Relaxed surfaces of CrAlB2O6 (C2/m)

Miller indices refer to the conventional cell with roughly a = 8.3 Å, b = 2.9 Å, c = 7.1 Å, beta = 90.5°. A slab's termination, or an adsorbate's site, needn't be the most stable one. Unless it was free, the lattice is the bulk crystal's, which may come from another functional.

A (20-1) slab (6 Al, 12 B, 6 Cr and 36 O atoms), relaxed in r2SCAN with the first 22 atoms held:
60
Lattice="5.9237 0 0 -1.4811 8.1928 0 0 0 24.9883" pbc="T T F"
Al 1.481 0.962 10.709
Al 4.443 0.962 10.709
O 0.001 4.066 11.209
O 2.962 4.066 11.209
O 1.481 8.109 11.328
O 4.443 8.109 11.328
B 1.481 6.732 11.408
B 4.443 6.732 11.408
O 1.481 1.96 12.395
O 4.443 1.96 12.395
Cr 1.481 4.014 12.494
Cr 4.443 4.014 12.494
O 1.481 6.067 12.594
O 4.443 6.067 12.594
B 1.481 1.295 13.58
B 4.443 1.295 13.58
O 0 8.111 13.66
O 2.962 8.111 13.66
O 0 3.961 13.779
O 2.962 3.961 13.779
Al 1.481 7.065 14.279
Al 4.443 7.065 14.279
O -0.054 0.707 7.203
O 1.652 2.262 7.518
O 1.442 5.713 7.62
O 4.268 6.554 7.699
Al 1.459 3.935 7.846
B 1.092 1.087 7.861
B 3.873 7.882 7.941
Cr -0.038 6.248 8.838
O 1.498 0.185 8.913
O -0.025 4.119 8.859
O 2.915 4.082 8.89
Cr 2.872 6.068 8.973
O 2.994 8.04 8.991
O -0.025 2.028 10.047
B -0.04 3.404 10.021
B 2.983 3.364 10.041
O 3.005 2.006 10.088
O 1.374 6.056 10.221
O 4.445 6.066 10.211
O 1.588 1.971 14.768
O 4.441 1.961 14.778
B -0.021 4.664 14.947
O -0.042 6.021 14.901
O 2.987 5.999 14.942
B 3.003 4.623 14.967
Cr 0.09 1.959 16.016
O 4.411 8.18 15.998
Cr 3 1.779 16.15
O 0.047 3.945 16.099
O 2.987 3.908 16.13
O 1.464 7.843 16.075
B 5.013 0.145 17.047
Al 1.503 4.092 17.143
B 1.871 6.94 17.127
O 4.618 1.473 17.289
O 1.52 2.314 17.368
O 1.31 5.765 17.47
O 3.016 7.321 17.786

A (20-1) slab (6 Al, 12 B, 6 Cr and 36 O atoms), relaxed in r2SCAN with the first 20 atoms held:
60
Lattice="5.9237 0 0 -1.4811 8.1928 0 0 0 26.3725" pbc="T T F"
B 1.481 5.474 11.895
B 4.443 5.474 11.895
O 1.481 4.097 11.975
O 4.443 4.097 11.975
O 0 8.14 12.094
O 2.961 8.14 12.094
Al 0 3.052 12.594
Al 2.962 3.052 12.594
O 1.481 6.156 13.094
O 4.443 6.156 13.094
O 1.481 2.006 13.212
O 4.443 2.006 13.212
B 1.481 0.629 13.293
B 4.443 0.629 13.293
O 0 4.05 14.279
O 2.962 4.05 14.279
Cr 0 6.103 14.378
Cr 2.962 6.103 14.378
O 0 8.157 14.478
O 2.962 8.157 14.478
O 4.192 8.05 7.761
O 1.966 7.111 7.931
B 2.907 7.956 8.216
O -0.324 6.189 8.279
B -0.637 7.524 8.441
O 2.911 4.814 8.633
Al 1.441 5.639 8.89
Al 4.508 4.984 9.128
O 4.519 2.919 9.184
O 1.416 0.081 9.432
O 4.07 0.632 9.371
O 0.343 4.217 9.428
B 3.794 1.941 9.801
B -0.153 3.044 9.864
O 4.422 6.047 10.674
O 1.469 6.193 10.712
Cr 5.871 0.022 10.775
Cr 1.367 8.172 10.842
O 3.01 2.005 10.885
O 0.083 2.212 10.888
B 0.084 3.464 15.523
B 3.023 3.467 15.54
O -0.033 2.049 15.647
O 2.931 2.056 15.64
O 1.488 6.194 15.647
O 4.437 6.173 15.64
Al 1.457 0.916 16.021
Al 4.425 0.912 16.017
O 0.299 4.131 16.649
O 3.207 4.093 16.726
O 2.935 0.049 16.828
O 5.901 0.031 16.825
B 1.6 6.832 16.887
B 4.572 6.811 16.885
O -0.953 6.201 17.973
O 2.001 6.252 17.998
Cr 4.912 4.335 18.106
Cr 1.995 4.441 18.294
O 0.566 3.958 19.098
O 3.413 4.15 19.226

A (110) slab (8 Al, 16 B, 8 Cr and 48 O atoms), relaxed in r2SCAN:
80
Lattice="8.3227 0 0 3.6875 7.4645 0 0 0 24.718" pbc="T T F"
O 7.875 1.843 7.164
O 5.557 5.576 7.164
O 9.836 3.197 7.337
O 7.518 6.929 7.337
B 9.222 1.996 7.382
B 6.904 5.728 7.382
O 1.654 0.86 7.763
O 7.659 4.592 7.764
Cr 6.669 2.86 8.14
Cr 4.352 6.593 8.14
Al 3.504 0.883 8.329
Al 9.509 4.615 8.329
O 5.473 1.135 8.409
O 3.155 4.868 8.409
B 6.178 0.051 8.878
B 3.86 3.783 8.879
O 7.529 0.125 9.145
O 5.212 3.857 9.145
O 3.271 2.561 9.209
O 9.276 6.293 9.209
O 7.338 2.689 9.927
O 5.021 6.421 9.927
O 3.274 0.26 10.044
O 9.279 3.992 10.044
B 8.692 2.756 10.212
B 6.374 6.489 10.212
O 1.07 1.687 10.641
O 7.075 5.419 10.642
Cr 5.988 3.707 10.941
Cr 11.993 7.439 10.941
Al 3.005 1.872 10.984
Al 9.01 5.604 10.984
O 4.934 1.998 11.289
O 10.939 5.73 11.289
B 5.639 0.927 11.737
B 3.322 4.66 11.737
O 6.993 1.011 11.975
O 2.725 3.441 11.988
O 4.676 4.743 11.975
O 8.731 7.174 11.988
O 2.752 1.139 12.73
O 6.807 3.569 12.743
O 8.758 4.871 12.73
O 4.49 7.302 12.743
B 8.161 3.653 12.981
B 5.844 7.385 12.981
O 8.867 2.582 13.429
O 6.549 6.314 13.429
Al 2.473 2.708 13.734
Al 8.478 6.44 13.734
Cr 7.813 0.873 13.777
Cr 5.495 4.606 13.777
O 4.408 2.894 14.077
O 10.413 6.626 14.076
B 5.109 1.824 14.506
B 2.791 5.556 14.506
O 4.522 0.588 14.674
O 2.204 4.321 14.674
O 6.462 1.891 14.791
O 4.145 5.624 14.791
O 2.207 2.019 15.509
O 8.212 5.752 15.509
O 8.589 0.724 15.573
O 6.271 4.456 15.573
B 1.618 0.797 15.839
B 7.623 4.529 15.839
O 8.328 3.445 16.309
O 6.01 7.177 16.309
Al 1.974 3.698 16.389
Al 7.979 7.43 16.389
Cr 7.132 1.72 16.578
Cr 4.814 5.452 16.578
O 3.824 3.72 16.955
O 9.83 7.453 16.954
B 4.579 2.584 17.336
B 10.584 6.317 17.336
O 3.965 1.384 17.381
O 9.97 5.116 17.381
O 5.926 2.737 17.554
O 3.608 6.469 17.554

A (11-1) slab (8 Al, 16 B, 8 Cr and 48 O atoms), relaxed in r2SCAN:
80
Lattice="7.6657 0 0 1.141 8.7119 0 0 0 24.6559" pbc="T T F"
O 0.657 3.998 7.372
O 1.252 8.132 7.504
O 3.775 8.44 7.858
O 3.305 4.085 7.993
B 7.31 3.54 8.133
Cr 1.066 0.847 8.262
B 7.914 7.713 8.295
O 7.309 2.152 8.45
B 3.372 2.85 8.446
Cr 1.715 5.14 8.371
O 4.493 1.972 8.471
B 3.858 7.177 8.492
O 5.892 0.008 8.747
Al 4.166 0.158 8.668
O 7.766 6.433 8.741
O 5.172 6.91 8.698
O 6.345 4.232 8.757
O 2.259 2.225 9.025
O 2.85 6.566 9.117
Al 6.006 1.733 9.561
Al 6.225 5.733 9.698
O 1.106 0.29 10.118
O 1.743 4.651 10.246
O 3.767 0.408 10.443
O 4.545 4.99 10.661
Cr 2.233 1.739 10.908
O 5.606 2.854 10.939
B 0.632 4.164 10.918
B 1.184 8.53 10.887
Cr 2.871 6.067 11.037
O 6.71 0.747 11.079
B 4.518 3.703 11.075
O 6.189 7.201 11.05
O 7.297 5.065 11.181
B 5.056 7.945 11.156
O 0.599 2.866 11.312
O 1.215 7.283 11.424
O 3.424 3.133 11.704
O 3.993 7.475 11.871
Al 6.664 2.132 12.323
Al 7.303 6.51 12.334
O 2.308 1.167 12.786
O 2.877 5.509 12.953
O 5.086 1.359 13.233
O 5.702 5.776 13.345
B 1.246 0.697 13.502
O 6.67 3.577 13.476
O 7.778 1.441 13.607
Cr 3.43 2.575 13.62
B 1.784 4.939 13.582
O 7.257 7.895 13.578
B 5.669 4.478 13.739
O 8.361 5.788 13.718
Cr 4.069 6.903 13.75
B 5.117 0.112 13.77
O 1.756 3.652 13.996
O 2.534 8.234 14.214
O 4.558 3.991 14.411
O 5.195 8.352 14.539
Al 7.741 2.909 14.959
Al 7.961 6.909 15.096
O 3.451 2.076 15.54
O 4.043 6.417 15.632
O 6.2 2.209 15.916
O 7.621 4.41 15.9
O 8.074 8.634 15.91
O 1.129 1.732 15.959
Al 2.135 8.484 15.989
B 2.443 1.465 16.165
B 2.929 5.792 16.211
O 6.658 6.49 16.207
O 1.808 6.67 16.186
Cr 4.586 3.502 16.287
B 6.053 0.929 16.362
Cr 5.235 7.795 16.395
B 6.656 5.102 16.524
O 2.996 4.557 16.664
O 2.526 0.202 16.799
O 5.049 0.51 17.153
O 5.644 4.644 17.285

A (010) slab (14 Al, 28 B, 14 Cr and 84 O atoms), relaxed in r2SCAN:
140
Lattice="10.8798 0 0 -1.6947 10.7516 0 0 0 23.1663" pbc="T T F"
O -0.172 1.455 6.424
O 1.613 2.908 6.518
O 5.468 7.617 6.742
B 0.291 2.743 6.841
O 4.295 3.924 6.934
O 8.605 8.607 6.866
B 4.222 8.368 7.007
B 5.316 2.91 7.137
O 6.628 3.093 7.122
O 3.186 7.461 7.101
B -1.101 7.694 7.084
O 0.101 8.3 7.115
Cr 9.062 10.621 7.181
O 9.5 6.41 7.303
O 4.187 9.658 7.26
Cr 4.445 5.888 7.355
O 4.66 1.731 7.472
O -0.546 3.585 7.513
Al 7.027 8.084 7.475
Al 2.974 2.75 7.57
Cr 1.446 7.973 8.431
Al 10.052 5.154 8.479
O 0.98 5.951 8.489
O 1.856 10.059 8.474
B 2.48 0.119 8.618
Al 5.347 0.072 8.556
O 9.571 0.344 8.608
O 7.225 0.741 8.554
Cr 7.71 2.739 8.635
O 5.803 5.187 8.59
O -0.533 10.435 8.582
B 6.566 10.635 8.626
O 8.15 4.668 8.682
B 2.024 5.135 8.71
B 7.136 5.546 8.655
O 6.475 9.251 8.715
O 3.313 5.641 8.794
O 7.324 6.918 8.759
O 2.616 1.469 8.86
O 1.995 3.786 8.865
O 2.678 7.796 10.042
O 0.238 8.297 9.987
B 5.205 2.48 10.136
B 10.247 2.86 10.126
O 6.51 2.957 10.123
O -0.435 4.217 10.142
O 5.035 7.39 10.085
B -1.078 7.832 10.079
B 3.971 8.267 10.078
O 8.746 8.734 10.076
O 4.146 9.628 10.123
Cr 9.155 10.738 10.128
O 5.026 1.121 10.159
O 0.407 1.97 10.175
O 8.948 2.398 10.158
O 4.164 3.35 10.152
Cr 4.608 5.345 10.174
O 9.618 6.497 10.202
Al 6.887 8.062 10.195
Al 2.203 2.626 10.253
Cr 1.441 8.031 11.546
B 2.545 0.129 11.612
O 7.287 0.673 11.648
O 5.851 5.071 11.635
B 2.032 5.171 11.62
Al 10.032 5.352 11.624
B 7.153 5.533 11.628
O 3.333 5.633 11.613
O 1.002 6.036 11.58
O 7.302 6.907 11.583
O 6.481 9.202 11.588
O 1.898 10.032 11.6
O -0.454 10.431 11.584
B 6.64 10.575 11.636
Al 3.745 10.728 11.624
O 9.638 0.274 11.664
O 2.704 1.503 11.66
Cr 7.744 2.674 11.702
O 1.882 3.798 11.665
O 8.183 4.668 11.668
O -0.433 4.208 13.045
Al 6.981 8.078 12.995
O 5.039 1.077 13.125
Al 2.297 2.642 13.054
Cr 4.577 5.36 13.074
O 9.619 6.487 13.106
O 5.02 7.354 13.096
O 2.674 7.748 13.125
B -1.063 7.844 13.122
B 3.98 8.224 13.112
O 0.236 8.306 13.09
O 8.778 8.735 13.073
O 4.158 9.584 13.089
Cr -1.664 10.718 13.121
O 0.439 1.97 13.172
B 5.213 2.438 13.17
O 6.507 2.909 13.206
B 10.262 2.872 13.169
O 4.15 3.315 13.163
O 8.946 2.407 13.261
O 7.19 6.918 14.384
O 6.569 9.235 14.388
O 2.71 1.453 14.533
O 1.861 3.787 14.489
O 5.872 5.063 14.453
B 7.161 5.57 14.538
B 2.619 0.069 14.622
B 2.048 5.158 14.593
O 1.034 6.037 14.566
Cr 1.475 7.966 14.613
O -0.386 10.36 14.641
B 6.705 10.585 14.63
O 9.717 0.27 14.666
O 3.382 5.517 14.658
O 1.96 9.963 14.694
Al 3.837 10.633 14.692
O 7.329 0.646 14.774
Cr 7.739 2.731 14.817
O 8.205 4.754 14.758
Al -0.867 5.551 14.768
O 9.731 7.12 15.735
Al 6.21 7.954 15.678
Al 2.157 2.621 15.774
O 4.525 8.973 15.776
O -0.315 4.294 15.945
Cr 4.739 4.816 15.893
O 4.998 1.046 15.988
Cr 0.123 0.083 16.067
O 9.084 2.404 16.133
O 6 3.243 16.146
O 2.557 7.612 16.125
B 3.869 7.794 16.111
B 4.962 2.337 16.241
B 10.286 3.011 16.164
O 4.89 6.78 16.314
O 0.58 2.098 16.382
B 8.894 7.962 16.406
O 3.717 3.088 16.506
O 7.572 7.796 16.73
O 9.356 9.25 16.823

A (11-2) slab (10 Al, 20 B, 10 Cr and 60 O atoms), relaxed in r2SCAN:
100
Lattice="8.7866 0 0 -2.399 9.0058 0 0 0 25.0573" pbc="T T F"
O -1.432 7.498 7.221
O 2.961 7.498 7.221
O 0.146 5.696 7.404
O 4.54 5.696 7.404
O 1.559 1.092 7.615
O 5.952 1.092 7.615
B -0.257 6.996 7.638
B 4.136 6.995 7.638
Cr -2.272 8.95 8.067
Cr 2.121 8.95 8.067
B 2.167 1.907 8.479
B 6.56 1.907 8.479
O 0.546 7.799 8.496
O 4.939 7.799 8.496
Al 0.854 4.646 8.558
Al 5.247 4.646 8.558
O 3.445 1.686 8.942
O 7.838 1.686 8.942
O 1.398 3.008 9
O 5.791 3.008 9
O -0.64 4.278 9.517
O 3.753 4.278 9.517
O 1.883 5.712 9.563
O 6.276 5.712 9.563
O -1.793 8.413 9.858
O 2.6 8.413 9.858
B -1.253 5.426 9.961
B 3.141 5.426 9.961
Al -0.106 2.683 10.308
Al 4.287 2.683 10.308
Cr 1.001 7.368 10.313
Cr 5.394 7.368 10.313
B 1.234 0.198 10.796
B 5.627 0.198 10.796
O -0.549 6.246 10.781
O 3.844 6.246 10.782
O 0.102 8.941 11.201
O 4.495 8.941 11.201
O 0.485 1.227 11.322
O 4.878 1.227 11.322
O 2.85 2.551 11.533
O 7.243 2.551 11.533
O 0.88 3.91 11.631
O 5.274 3.91 11.631
B 2.149 3.635 12.028
B 6.542 3.635 12.028
O 1.566 6.681 12.121
O 5.959 6.681 12.12
Al 3.393 1.049 12.529
Al 7.787 1.049 12.529
Cr -0.003 5.552 12.529
Cr 4.39 5.552 12.529
O 2.822 4.422 12.937
O 7.215 4.422 12.937
B 2.239 7.468 13.029
B 6.632 7.468 13.029
O -0.886 7.193 13.426
O 3.507 7.193 13.426
O 1.538 8.553 13.524
O 5.931 8.552 13.524
O 1.909 0.87 13.735
O 6.302 0.87 13.735
O -0.108 2.162 13.856
O 4.286 2.162 13.856
B 1.159 1.9 14.262
B 5.552 1.899 14.261
O 0.544 4.857 14.276
O 4.937 4.857 14.276
Cr 3.387 3.735 14.744
Cr 7.78 3.735 14.744
Al 0.101 8.42 14.749
Al 4.494 8.42 14.749
B 1.247 5.678 15.096
B 5.64 5.678 15.096
O 1.787 2.69 15.199
O 6.181 2.69 15.199
O 2.505 5.392 15.494
O 6.898 5.392 15.494
O 0.634 6.825 15.54
O 5.027 6.825 15.54
O 3.342 0.412 16.115
O 7.735 0.412 16.116
O -1.403 8.095 16.057
O 2.99 8.095 16.057
Al -0.859 6.457 16.499
Al 3.534 6.457 16.499
B 0.227 0.19 16.578
B 4.62 0.19 16.578
O -0.552 3.304 16.561
O 3.842 3.304 16.561
Cr 2.267 2.153 16.99
Cr 6.66 2.153 16.99
O 0.834 1.005 17.442
O 5.228 1.005 17.442
B 0.251 4.108 17.419
B 4.645 4.108 17.419
O -0.152 5.407 17.653
O 4.241 5.407 17.653
O 1.426 3.605 17.837
O 5.82 3.605 17.837
